Relaxed structures: BaCa2P2

Films of BaCa2P2 with (10-11) faces were cut to different thicknesses. Each has the bulk's composition, and bare surfaces. Indices refer to the conventional cell of the ordered crystal (P-3m1). The in-plane lattice was held at the bulk's, and all atoms relaxed.

BaCa2P2 (P-3m1), relaxed in HSE06:
{"group": "P-3m1", "cell": {"a": 4.765, "c": 7.844}, "sites": [["Ba", "1a", 0, 0, 0], ["Ca", "2d", "1/3", "2/3", 0.3619], ["P", "2d", "1/3", "2/3", 0.7418]]}

The (10-11) surface of BaCa2P2 (P-3m1), 3.6 Å film, relaxed in HSE06:
5
Lattice="9.1771 0.0127 0 -1.243 4.5991 0 0 0 15.2054" pbc="T T F"
Ca 1.205 2.793 6.532
P 0.513 0.139 7.277
Ba 6.681 1.806 7.603
P 3.672 3.46 7.928
Ca 2.98 0.805 8.673

The (10-11) surface of BaCa2P2 (P-3m1), 3.6 Å film, relaxed in PBEsol:
5
Lattice="9.0483 0 0 -1.2318 4.558 0 0 0 15.2054" pbc="T T F"
Ca 1.197 2.769 6.527
P 0.498 0.134 7.281
Ba 6.585 1.78 7.603
P 3.623 3.425 7.924
Ca 2.924 0.79 8.678

The (10-11) surface of BaCa2P2 (P-3m1), 3.6 Å film, relaxed in r2SCAN:
5
Lattice="9.1869 0.0142 0 -1.2436 4.6013 0 0 0 15.2054" pbc="T T F"
Ca 1.212 2.796 6.53
P 0.521 0.141 7.275
Ba 6.688 1.808 7.603
P 3.669 3.46 7.931
Ca 2.978 0.805 8.676

The (10-11) surface of BaCa2P2 (P-3m1), 7.2 Å film, relaxed in HSE06:
10
Lattice="9.1771 0.0127 0 -1.243 4.5991 0 0 0 18.8186" pbc="T T F"
Ca 1.271 2.811 6.625
P 0.572 0.155 7.235
Ba 6.595 1.782 7.579
P 3.734 3.477 7.99
Ca 3.043 0.822 8.824
Ca 7.822 4.582 9.995
P 7.132 1.927 10.828
Ba 4.271 3.622 11.24
P 2.359 0.638 11.584
Ca 0.417 2.58 12.194

The (10-11) surface of BaCa2P2 (P-3m1), 7.2 Å film, relaxed in PBEsol:
10
Lattice="9.0483 0 0 -1.2318 4.558 0 0 0 18.8186" pbc="T T F"
Ca 1.278 2.791 6.645
P 0.574 0.155 7.254
Ba 6.513 1.76 7.586
P 3.706 3.447 8.018
Ca 3.011 0.814 8.84
Ca 7.695 4.525 9.979
P 7 1.892 10.801
Ba 4.192 3.578 11.233
P 2.315 0.626 11.565
Ca 0.38 2.548 12.173

The (10-11) surface of BaCa2P2 (P-3m1), 7.2 Å film, relaxed in r2SCAN:
10
Lattice="9.1869 0.0142 0 -1.2436 4.6013 0 0 0 18.8186" pbc="T T F"
Ca 1.278 2.814 6.619
P 0.579 0.156 7.242
Ba 6.605 1.785 7.572
P 3.731 3.477 7.991
Ca 3.043 0.822 8.82
Ca 7.835 4.586 9.999
P 7.147 1.932 10.828
Ba 4.273 3.624 11.247
P 2.356 0.637 11.577
Ca 0.413 2.58 12.199

The (10-11) surface of BaCa2P2 (P-3m1), 10.8 Å film, relaxed in HSE06:
15
Lattice="9.1771 0.0127 0 -1.243 4.5991 0 0 0 22.4319" pbc="T T F"
Ca 1.239 2.802 6.602
P 0.546 0.148 7.283
Ba 6.597 1.783 7.583
P 3.714 3.471 7.887
Ca 3.054 0.825 8.764
Ca 7.87 4.595 10.074
P 7.158 1.934 10.856
Ba 4.185 3.598 11.216
P 2.455 0.663 11.576
Ca 0.499 2.602 12.358
Ca 6.559 1.773 13.668
P 4.655 3.726 14.545
Ba 3.015 0.815 14.849
P -0.111 2.438 15.149
Ca 7.13 4.395 15.829

The (10-11) surface of BaCa2P2 (P-3m1), 10.8 Å film, relaxed in PBEsol:
15
Lattice="9.0483 0 0 -1.2318 4.558 0 0 0 22.4319" pbc="T T F"
Ca 1.252 2.784 6.64
P 0.556 0.15 7.325
Ba 6.529 1.764 7.612
P 3.693 3.444 7.93
Ca 3.03 0.819 8.799
Ca 7.758 4.542 10.085
P 7.042 1.903 10.847
Ba 4.121 3.559 11.216
P 2.432 0.657 11.585
Ca 0.484 2.576 12.347
Ca 6.444 1.742 13.633
P 4.549 3.675 14.502
Ba 2.945 0.796 14.82
P -0.131 2.41 15.106
Ca 6.99 4.335 15.791

The (10-11) surface of BaCa2P2 (P-3m1), 10.8 Å film, relaxed in r2SCAN:
15
Lattice="9.1869 0.0142 0 -1.2436 4.6013 0 0 0 22.4319" pbc="T T F"
Ca 1.244 2.805 6.596
P 0.551 0.149 7.288
Ba 6.606 1.785 7.574
P 3.711 3.472 7.887
Ca 3.051 0.825 8.761
Ca 7.882 4.599 10.077
P 7.172 1.938 10.86
Ba 4.19 3.601 11.216
P 2.451 0.662 11.572
Ca 0.497 2.603 12.355
Ca 6.572 1.776 13.671
P 4.669 3.73 14.545
Ba 3.017 0.815 14.858
P -0.115 2.438 15.144
Ca 7.136 4.397 15.835

The (10-11) surface of BaCa2P2 (P-3m1), 14.5 Å film, relaxed in HSE06:
20
Lattice="9.1771 0.0127 0 -1.243 4.5991 0 0 0 26.0451" pbc="T T F"
Ca 1.227 2.799 6.579
P 0.529 0.143 7.259
Ba 6.589 1.781 7.57
P 3.711 3.471 7.861
Ca 3.044 0.823 8.728
Ca 7.862 4.592 10.058
P 7.152 1.933 10.882
Ba 4.18 3.597 11.204
P 2.436 0.658 11.514
Ca 0.51 2.605 12.326
Ca 6.606 1.785 13.719
P 4.68 3.732 14.531
Ba 2.936 0.794 14.841
P -0.036 2.458 15.163
Ca 7.188 4.41 15.987
Ca 4.072 3.568 17.317
P 3.405 0.92 18.184
Ba 0.528 2.61 18.476
P 6.587 4.248 18.787
Ca 5.889 1.592 19.466

The (10-11) surface of BaCa2P2 (P-3m1), 14.5 Å film, relaxed in PBEsol:
20
Lattice="9.0483 0 0 -1.2318 4.558 0 0 0 26.0451" pbc="T T F"
Ca 1.251 2.783 6.634
P 0.55 0.149 7.318
Ba 6.531 1.765 7.62
P 3.702 3.446 7.922
Ca 3.03 0.819 8.779
Ca 7.758 4.542 10.086
P 7.047 1.904 10.896
Ba 4.127 3.561 11.223
P 2.42 0.654 11.538
Ca 0.504 2.582 12.335
Ca 6.506 1.758 13.71
P 4.59 3.686 14.507
Ba 2.883 0.779 14.822
P -0.037 2.436 15.149
Ca 7.069 4.356 15.959
Ca 3.98 3.521 17.266
P 3.308 0.894 18.123
Ba 0.479 2.575 18.425
P 6.46 4.191 18.727
Ca 5.759 1.557 19.411

The (10-11) surface of BaCa2P2 (P-3m1), 14.5 Å film, relaxed in r2SCAN:
20
Lattice="9.1869 0.0142 0 -1.2436 4.6013 0 0 0 26.0451" pbc="T T F"
Ca 1.232 2.802 6.572
P 0.535 0.145 7.262
Ba 6.597 1.783 7.56
P 3.708 3.471 7.861
Ca 3.041 0.822 8.723
Ca 7.872 4.596 10.058
P 7.165 1.936 10.884
Ba 4.184 3.6 11.203
P 2.431 0.657 11.509
Ca 0.506 2.605 12.324
Ca 6.619 1.789 13.721
P 4.693 3.737 14.536
Ba 2.94 0.795 14.842
P -0.04 2.458 15.161
Ca 7.195 4.413 15.987
Ca 4.083 3.572 17.322
P 3.416 0.923 18.185
Ba 0.527 2.611 18.486
P 6.589 4.25 18.783
Ca 5.893 1.593 19.473
